Relaxed structures from a DFT study of an adlayer of atomic Si on Si-terminated CoSi2(111)

They can include metastable forms and reference structures, such as a clean host or a free molecule. Learned potentials proposed many of the starting structures, and made any amorphous part.

A slab (Co36Si91), relaxed in rev-vdW-DF2 with the first 54 atoms held:
127
Lattice="11.3475 0 0 -5.6737 9.8272 0 0 0 27.5" pbc="T T F"
Si 0 2.184 6
Si 3.783 2.184 6
Si 7.565 2.184 6
Si -1.891 5.46 6
Si 1.891 5.46 6
Si 5.674 5.46 6
Si -3.782 8.735 6
Si 0 8.735 6
Si 3.783 8.735 6
Co 1.891 1.092 6.772
Co 5.674 1.092 6.772
Co 9.456 1.092 6.772
Co 0 4.368 6.772
Co 3.783 4.368 6.772
Co 7.565 4.368 6.772
Co -1.891 7.643 6.772
Co 1.891 7.643 6.772
Co 5.674 7.643 6.772
Si 0 0 7.544
Si 3.783 0 7.544
Si 7.565 0 7.544
Si -1.891 3.276 7.544
Si 1.891 3.276 7.544
Si 5.674 3.276 7.544
Si -3.783 6.552 7.544
Si 0 6.552 7.544
Si 3.783 6.552 7.544
Si 1.891 1.092 9.088
Si 5.674 1.092 9.088
Si 9.456 1.092 9.088
Si 0 4.368 9.088
Si 3.783 4.368 9.088
Si 7.565 4.368 9.088
Si -1.891 7.643 9.088
Si 1.891 7.643 9.088
Si 5.674 7.643 9.088
Co 0 0 9.861
Co 3.783 0 9.861
Co 7.565 0 9.861
Co -1.891 3.276 9.861
Co 1.891 3.276 9.861
Co 5.674 3.276 9.861
Co -3.783 6.552 9.861
Co 0 6.552 9.861
Co 3.783 6.552 9.861
Si 0 2.184 10.633
Si 3.783 2.184 10.633
Si 7.565 2.184 10.633
Si -1.891 5.46 10.633
Si 1.891 5.46 10.633
Si 5.674 5.46 10.633
Si -3.782 8.735 10.633
Si 0 8.735 10.633
Si 3.783 8.735 10.633
Si 7.591 0.003 12.186
Si 1.916 3.26 12.183
Si 5.712 3.255 12.187
Si 9.467 3.253 12.186
Si -3.759 6.528 12.176
Si 0.022 6.54 12.183
Si 3.809 6.539 12.183
Si -5.656 9.817 12.175
Si -1.859 9.819 12.176
Co 0.009 2.172 12.947
Co 3.818 2.173 12.946
Co -1.875 5.434 12.948
Co 1.913 5.447 12.947
Co 5.702 5.435 12.946
Co -3.759 8.722 12.92
Co 0.031 8.735 12.947
Co 3.797 8.734 12.947
Co 7.586 2.173 13.008
Si 1.91 1.085 13.668
Si 0.017 4.357 13.707
Si 3.802 4.357 13.706
Si -1.87 7.632 13.667
Si 1.909 7.635 13.707
Si 5.689 7.632 13.669
Si 5.691 1.082 13.755
Si 9.473 1.083 13.756
Si 7.582 4.359 13.757
Si -0.002 2.193 15.237
Si 3.813 2.192 15.237
Si -1.874 5.432 15.238
Si 5.682 5.431 15.237
Si 1.905 5.453 15.238
Si -3.768 8.728 15.191
Si 0.034 8.736 15.238
Si 3.775 8.735 15.237
Si 7.578 2.178 15.318
Co 1.905 1.094 15.993
Co -1.872 7.634 15.993
Co 5.679 7.633 15.994
Co 0.009 4.36 16.061
Co 3.798 4.36 16.061
Co 1.903 7.641 16.061
Co 5.664 1.073 16.16
Co 9.491 1.073 16.159
Co 7.578 4.389 16.162
Si 1.904 3.276 16.738
Si 0.015 6.544 16.738
Si 3.789 6.542 16.739
Si -3.771 6.588 16.675
Si -5.626 9.801 16.667
Si -1.915 9.802 16.674
Si -1.869 3.276 16.832
Si 5.674 3.277 16.831
Si 1.903 9.809 16.831
Si 1.9 1.138 18.261
Si -1.84 7.614 18.26
Si 5.637 7.612 18.262
Si 0.008 4.363 18.382
Si 3.791 4.362 18.383
Si 1.899 7.639 18.382
Si 5.698 1.095 18.497
Si 9.458 1.091 18.498
Si 7.575 4.344 18.5
Si -3.775 6.644 19.33
Si -5.568 9.765 19.333
Si -1.968 9.774 19.332
Si 1.901 3.264 19.414
Si 3.796 6.548 19.414
Si -0.001 6.551 19.415
Si -1.851 3.284 19.487
Si 5.654 3.286 19.487
Si 1.903 9.788 19.486
Si -3.759 8.72 20.771

A slab (Co36Si93), relaxed in rev-vdW-DF2 with the first 54 atoms held:
129
Lattice="11.3475 0 0 -5.6737 9.8272 0 0 0 27.5" pbc="T T F"
Si 0 2.184 6
Si 3.783 2.184 6
Si 7.565 2.184 6
Si -1.891 5.46 6
Si 1.891 5.46 6
Si 5.674 5.46 6
Si -3.782 8.735 6
Si 0 8.735 6
Si 3.783 8.735 6
Co 1.891 1.092 6.772
Co 5.674 1.092 6.772
Co 9.456 1.092 6.772
Co 0 4.368 6.772
Co 3.783 4.368 6.772
Co 7.565 4.368 6.772
Co -1.891 7.643 6.772
Co 1.891 7.643 6.772
Co 5.674 7.643 6.772
Si 0 0 7.544
Si 3.783 0 7.544
Si 7.565 0 7.544
Si -1.891 3.276 7.544
Si 1.891 3.276 7.544
Si 5.674 3.276 7.544
Si -3.783 6.552 7.544
Si 0 6.552 7.544
Si 3.783 6.552 7.544
Si 1.891 1.092 9.088
Si 5.674 1.092 9.088
Si 9.456 1.092 9.088
Si 0 4.368 9.088
Si 3.783 4.368 9.088
Si 7.565 4.368 9.088
Si -1.891 7.643 9.088
Si 1.891 7.643 9.088
Si 5.674 7.643 9.088
Co 0 0 9.861
Co 3.783 0 9.861
Co 7.565 0 9.861
Co -1.891 3.276 9.861
Co 1.891 3.276 9.861
Co 5.674 3.276 9.861
Co -3.783 6.552 9.861
Co 0 6.552 9.861
Co 3.783 6.552 9.861
Si 0 2.184 10.633
Si 3.783 2.184 10.633
Si 7.565 2.184 10.633
Si -1.891 5.46 10.633
Si 1.891 5.46 10.633
Si 5.674 5.46 10.633
Si -3.782 8.735 10.633
Si 0 8.735 10.633
Si 3.783 8.735 10.633
Si 7.569 0.017 12.17
Si 1.898 3.292 12.187
Si 5.689 3.268 12.177
Si 9.451 3.266 12.177
Si -3.779 6.544 12.165
Si 0.001 6.555 12.17
Si 3.792 6.552 12.171
Si -1.865 9.822 12.177
Si 5.655 9.817 12.178
Co -0.007 2.182 12.942
Co 3.801 2.185 12.943
Co -1.891 5.448 12.936
Co 5.685 5.448 12.94
Co -3.778 8.731 12.922
Co 7.571 2.184 12.988
Co 1.897 5.49 12.992
Co 0.04 8.733 12.99
Co 3.752 8.731 12.996
Si 1.897 1.091 13.656
Si 5.677 1.098 13.741
Si 9.46 1.098 13.747
Si -0.003 4.363 13.698
Si 3.795 4.363 13.701
Si 7.569 4.37 13.737
Si -1.89 7.641 13.661
Si 5.681 7.639 13.673
Si 1.892 7.645 13.755
Si -0.025 2.199 15.228
Si 3.796 2.204 15.229
Si -1.921 5.436 15.207
Si 5.693 5.434 15.216
Si -3.792 8.734 15.194
Si 7.559 2.23 15.275
Si 1.884 5.48 15.264
Si 0.033 8.737 15.265
Si 3.737 8.736 15.271
Co 1.885 1.104 15.978
Co -0.018 4.373 16.049
Co -1.885 7.641 15.984
Co 5.652 7.64 16.006
Co 5.66 1.094 16.137
Co 3.784 4.377 16.058
Co 9.458 1.093 16.153
Co 7.564 4.4 16.161
Co 1.881 7.643 16.559
Si 7.556 0.085 16.739
Si 1.888 3.267 16.711
Si -0.084 6.51 16.68
Si 3.844 6.512 16.678
Si -3.784 6.609 16.718
Si -5.638 9.821 16.67
Si -1.936 9.823 16.663
Si -1.886 3.288 16.83
Si 5.662 3.29 16.836
Si 1.873 1.155 18.244
Si -1.826 7.668 18.246
Si 0.018 4.353 18.342
Si 5.589 7.627 18.276
Si 3.78 4.382 18.364
Si 5.704 1.128 18.47
Si 9.42 1.113 18.48
Si 7.578 4.393 18.488
Si 1.841 6.219 18.632
Si 0.642 8.326 18.627
Si 3.053 8.317 18.64
Si 3.685 0.024 19.267
Si -3.769 6.694 19.274
Si -5.59 9.805 19.303
Si 1.895 3.244 19.411
Si -1.853 3.324 19.523
Si 5.672 3.33 19.488
Si -0.424 6.341 19.765
Si 4.155 6.344 19.798
Si 7.533 0.319 19.886
Si -3.748 8.769 20.642

A slab (Co36Si93), relaxed in rev-vdW-DF2 with the first 54 atoms held:
129
Lattice="11.3475 0 0 -5.6737 9.8272 0 0 0 27.5" pbc="T T F"
Si 0 2.184 6
Si 3.783 2.184 6
Si 7.565 2.184 6
Si -1.891 5.46 6
Si 1.891 5.46 6
Si 5.674 5.46 6
Si -3.782 8.735 6
Si 0 8.735 6
Si 3.783 8.735 6
Co 1.891 1.092 6.772
Co 5.674 1.092 6.772
Co 9.456 1.092 6.772
Co 0 4.368 6.772
Co 3.783 4.368 6.772
Co 7.565 4.368 6.772
Co -1.891 7.643 6.772
Co 1.891 7.643 6.772
Co 5.674 7.643 6.772
Si 0 0 7.544
Si 3.783 0 7.544
Si 7.565 0 7.544
Si -1.891 3.276 7.544
Si 1.891 3.276 7.544
Si 5.674 3.276 7.544
Si -3.783 6.552 7.544
Si 0 6.552 7.544
Si 3.783 6.552 7.544
Si 1.891 1.092 9.088
Si 5.674 1.092 9.088
Si 9.456 1.092 9.088
Si 0 4.368 9.088
Si 3.783 4.368 9.088
Si 7.565 4.368 9.088
Si -1.891 7.643 9.088
Si 1.891 7.643 9.088
Si 5.674 7.643 9.088
Co 0 0 9.861
Co 3.783 0 9.861
Co 7.565 0 9.861
Co -1.891 3.276 9.861
Co 1.891 3.276 9.861
Co 5.674 3.276 9.861
Co -3.783 6.552 9.861
Co 0 6.552 9.861
Co 3.783 6.552 9.861
Si 0 2.184 10.633
Si 3.783 2.184 10.633
Si 7.565 2.184 10.633
Si -1.891 5.46 10.633
Si 1.891 5.46 10.633
Si 5.674 5.46 10.633
Si -3.782 8.735 10.633
Si 0 8.735 10.633
Si 3.783 8.735 10.633
Si 0.011 0.015 12.175
Si 7.541 0.013 12.174
Si 1.868 3.289 12.174
Si 5.685 3.29 12.175
Si 9.449 3.259 12.175
Si 3.775 6.535 12.175
Si 0.011 6.566 12.175
Si 7.541 6.565 12.174
Si -1.899 9.81 12.175
Co 3.78 2.185 12.863
Co -1.894 5.461 12.863
Co 3.78 8.737 12.863
Co -0.003 2.187 13.02
Co 7.56 2.185 13.02
Co 1.887 5.461 13.02
Co 5.67 5.463 13.02
Co -3.787 8.737 13.02
Co -0.004 8.738 13.02
Si 1.893 1.097 13.737
Si 5.664 1.097 13.742
Si 9.453 1.088 13.737
Si -0.01 4.373 13.742
Si 3.779 4.363 13.737
Si 7.567 4.373 13.737
Si -1.895 7.639 13.737
Si 1.893 7.648 13.737
Si 5.664 7.649 13.742
Si 3.77 2.191 15.016
Si -1.904 5.467 15.016
Si 3.77 8.742 15.016
Si -0.014 2.192 15.303
Si 7.551 2.192 15.303
Si 1.877 5.468 15.303
Si 5.66 5.468 15.303
Si -3.797 8.743 15.303
Si -0.014 8.744 15.303
Co 9.441 0.95 16.188
Co 2.007 1.176 16.188
Co 5.53 1.175 16.19
Co 3.767 4.226 16.188
Co -0.143 4.45 16.19
Co 7.68 4.452 16.188
Co -1.907 7.501 16.188
Co 2.007 7.728 16.188
Co 5.531 7.726 16.19
Si 0.189 0.124 16.869
Si 7.348 0.126 16.88
Si 9.443 3.05 16.869
Si 1.674 3.401 16.88
Si 5.862 3.4 16.87
Si 3.769 6.326 16.869
Si 0.189 6.675 16.869
Si 7.347 6.677 16.88
Si -1.904 9.602 16.869
Si 3.768 2.192 17.412
Si -1.905 5.468 17.412
Si 3.768 8.744 17.412
Si 1.883 1.128 18.63
Si 5.61 1.129 18.645
Si 9.421 1.081 18.63
Si -0.064 4.405 18.645
Si 3.747 4.356 18.63
Si 7.557 4.404 18.63
Si -1.927 7.633 18.63
Si 1.883 7.68 18.63
Si 5.61 7.68 18.645
Si 7.495 0.04 19.586
Si 0.007 0.051 19.583
Si 9.416 3.245 19.583
Si 1.821 3.316 19.587
Si 5.681 3.327 19.583
Si 3.741 6.52 19.583
Si 0.007 6.603 19.583
Si 7.495 6.592 19.587
Si -1.932 9.796 19.584

A slab (Co36Si93), relaxed in rev-vdW-DF2 with the first 54 atoms held:
129
Lattice="11.3475 0 0 -5.6737 9.8272 0 0 0 27.5" pbc="T T F"
Si 0 2.184 6
Si 3.783 2.184 6
Si 7.565 2.184 6
Si -1.891 5.46 6
Si 1.891 5.46 6
Si 5.674 5.46 6
Si -3.782 8.735 6
Si 0 8.735 6
Si 3.783 8.735 6
Co 1.891 1.092 6.772
Co 5.674 1.092 6.772
Co 9.456 1.092 6.772
Co 0 4.368 6.772
Co 3.783 4.368 6.772
Co 7.565 4.368 6.772
Co -1.891 7.643 6.772
Co 1.891 7.643 6.772
Co 5.674 7.643 6.772
Si 0 0 7.544
Si 3.783 0 7.544
Si 7.565 0 7.544
Si -1.891 3.276 7.544
Si 1.891 3.276 7.544
Si 5.674 3.276 7.544
Si -3.783 6.552 7.544
Si 0 6.552 7.544
Si 3.783 6.552 7.544
Si 1.891 1.092 9.088
Si 5.674 1.092 9.088
Si 9.456 1.092 9.088
Si 0 4.368 9.088
Si 3.783 4.368 9.088
Si 7.565 4.368 9.088
Si -1.891 7.643 9.088
Si 1.891 7.643 9.088
Si 5.674 7.643 9.088
Co 0 0 9.861
Co 3.783 0 9.861
Co 7.565 0 9.861
Co -1.891 3.276 9.861
Co 1.891 3.276 9.861
Co 5.674 3.276 9.861
Co -3.783 6.552 9.861
Co 0 6.552 9.861
Co 3.783 6.552 9.861
Si 0 2.184 10.633
Si 3.783 2.184 10.633
Si 7.565 2.184 10.633
Si -1.891 5.46 10.633
Si 1.891 5.46 10.633
Si 5.674 5.46 10.633
Si -3.782 8.735 10.633
Si 0 8.735 10.633
Si 3.783 8.735 10.633
Si 0.024 -0.001 12.185
Si 7.572 -0.001 12.18
Si -1.876 3.271 12.186
Si 1.898 3.265 12.176
Si 5.687 3.271 12.173
Si -3.771 6.543 12.179
Si -0.003 6.545 12.176
Si 3.792 6.546 12.18
Si -1.888 9.826 12.171
Co 3.79 2.182 12.941
Co 1.892 5.447 12.937
Co 5.684 5.454 12.948
Co -0.003 8.735 12.946
Co 3.795 8.74 12.942
Co 0.015 2.181 12.978
Co 7.579 2.177 12.96
Co -1.885 5.454 12.976
Co -3.761 8.723 12.967
Si 1.908 1.084 13.722
Si 5.673 1.095 13.708
Si 9.467 1.095 13.73
Si 0.005 4.364 13.736
Si 3.787 4.361 13.696
Si 7.565 4.361 13.726
Si -1.881 7.639 13.733
Si 1.895 7.64 13.669
Si 5.682 7.643 13.705
Si 3.781 2.186 15.221
Si 7.572 2.188 15.246
Si 1.893 5.448 15.21
Si 5.663 5.463 15.227
Si -0.01 8.753 15.218
Si 3.791 8.757 15.22
Si 0.011 2.187 15.268
Si -1.907 5.439 15.252
Si -3.773 8.72 15.256
Co 1.89 7.638 15.998
Co 1.93 1.065 16.084
Co 5.666 1.089 16.075
Co 9.466 1.095 16.116
Co -0.001 4.38 16.135
Co 3.776 4.364 16.055
Co 7.548 4.351 16.117
Co -1.862 7.627 16.144
Co 5.663 7.644 16.057
Si 1.895 3.256 16.732
Si 5.639 3.277 16.723
Si 0.047 6.551 16.657
Si 3.774 6.558 16.711
Si 7.549 6.551 16.711
Si 1.904 9.821 16.711
Si 0.019 0.003 16.76
Si -1.892 3.277 16.786
Si -1.876 9.814 16.779
Si 1.833 7.782 18.228
Si 1.899 1.186 18.346
Si 5.584 1.245 18.327
Si 3.651 4.559 18.34
Si 9.538 1.215 18.428
Si 7.509 4.319 18.404
Si -1.898 7.391 18.362
Si 5.468 7.782 18.358
Si -0.219 4.574 18.452
Si 7.53 0.209 19.314
Si 1.733 3.442 19.323
Si 7.197 6.489 19.271
Si 5.466 3.437 19.424
Si 3.59 6.737 19.442
Si 0.055 0.097 19.47
Si 9.373 3.347 19.549
Si -1.743 9.612 19.504
Si 0.259 8.323 19.933
Si 3.597 2.038 20.153
Si -0.723 6.147 20.285
Si -2.682 7.563 20.723

A slab (Co36Si96), relaxed in rev-vdW-DF2 with the first 54 atoms held:
132
Lattice="11.3475 0 0 -5.6737 9.8272 0 0 0 27.5" pbc="T T F"
Si 0 2.184 6
Si 3.783 2.184 6
Si 7.565 2.184 6
Si -1.891 5.46 6
Si 1.891 5.46 6
Si 5.674 5.46 6
Si -3.782 8.735 6
Si 0 8.735 6
Si 3.783 8.735 6
Co 1.891 1.092 6.772
Co 5.674 1.092 6.772
Co 9.456 1.092 6.772
Co 0 4.368 6.772
Co 3.783 4.368 6.772
Co 7.565 4.368 6.772
Co -1.891 7.643 6.772
Co 1.891 7.643 6.772
Co 5.674 7.643 6.772
Si 0 0 7.544
Si 3.783 0 7.544
Si 7.565 0 7.544
Si -1.891 3.276 7.544
Si 1.891 3.276 7.544
Si 5.674 3.276 7.544
Si -3.783 6.552 7.544
Si 0 6.552 7.544
Si 3.783 6.552 7.544
Si 1.891 1.092 9.088
Si 5.674 1.092 9.088
Si 9.456 1.092 9.088
Si 0 4.368 9.088
Si 3.783 4.368 9.088
Si 7.565 4.368 9.088
Si -1.891 7.643 9.088
Si 1.891 7.643 9.088
Si 5.674 7.643 9.088
Co 0 0 9.861
Co 3.783 0 9.861
Co 7.565 0 9.861
Co -1.891 3.276 9.861
Co 1.891 3.276 9.861
Co 5.674 3.276 9.861
Co -3.783 6.552 9.861
Co 0 6.552 9.861
Co 3.783 6.552 9.861
Si 0 2.184 10.633
Si 3.783 2.184 10.633
Si 7.565 2.184 10.633
Si -1.891 5.46 10.633
Si 1.891 5.46 10.633
Si 5.674 5.46 10.633
Si -3.782 8.735 10.633
Si 0 8.735 10.633
Si 3.783 8.735 10.633
Si 7.568 0.034 12.16
Si -1.86 3.258 12.16
Si 1.894 3.31 12.16
Si 5.646 3.256 12.16
Si -0.028 6.532 12.16
Si 3.813 6.534 12.16
Si -3.779 6.586 12.16
Si -1.86 9.809 12.16
Si 5.646 9.807 12.16
Co 0.027 2.168 12.979
Co 3.758 2.17 12.984
Co 7.565 2.212 12.984
Co -1.915 5.446 12.984
Co 5.701 5.444 12.979
Co 1.891 5.487 12.984
Co 0.027 8.72 12.979
Co 3.758 8.722 12.984
Co -3.783 8.763 12.984
Si 1.891 1.092 13.64
Si 7.565 4.367 13.64
Si 1.891 7.644 13.64
Si 5.672 1.09 13.68
Si 9.457 1.095 13.68
Si -0.002 4.366 13.68
Si 3.783 4.37 13.679
Si -1.891 7.646 13.68
Si 5.672 7.642 13.679
Si 0.075 2.14 15.266
Si 3.701 2.14 15.267
Si 7.562 2.276 15.267
Si -1.973 5.416 15.267
Si 5.749 5.417 15.265
Si 1.888 5.552 15.266
Si 0.075 8.692 15.266
Si 3.7 8.692 15.267
Si -3.786 8.828 15.267
Co 5.669 1.095 16.01
Co 9.451 1.095 16.01
Co -0.005 4.37 16.009
Co 3.778 4.371 16.008
Co -1.897 7.646 16.01
Co 5.668 7.646 16.009
Si 7.56 0.071 16.704
Si -1.836 3.245 16.711
Si 5.611 3.245 16.701
Si 1.887 3.346 16.702
Si -0.064 6.52 16.702
Si 3.836 6.52 16.708
Si -3.788 6.622 16.703
Si -1.837 9.796 16.71
Si 5.61 9.796 16.702
Co 1.892 1.091 16.779
Co 7.567 4.367 16.78
Co 1.891 7.643 16.779
Si 5.674 1.077 18.271
Si 9.473 1.097 18.271
Si 0.004 4.349 18.271
Si 3.799 4.375 18.269
Si -1.877 7.649 18.271
Si 5.672 7.625 18.27
Si 0.649 1.813 18.836
Si 3.091 1.818 18.842
Si 7.534 2.968 18.844
Si -2.584 5.094 18.843
Si 6.321 5.088 18.834
Si 1.861 6.243 18.842
Si 0.648 8.363 18.834
Si 3.091 8.368 18.843
Si -3.813 9.519 18.842
Si 7.573 0.62 19.778
Si -1.386 2.982 19.783
Si 5.142 2.963 19.78
Si 1.903 3.897 19.78
Si -0.531 6.234 19.778
Si 4.286 6.258 19.786
Si -3.777 7.173 19.779
Si -1.387 9.535 19.784
Si 5.144 9.511 19.779
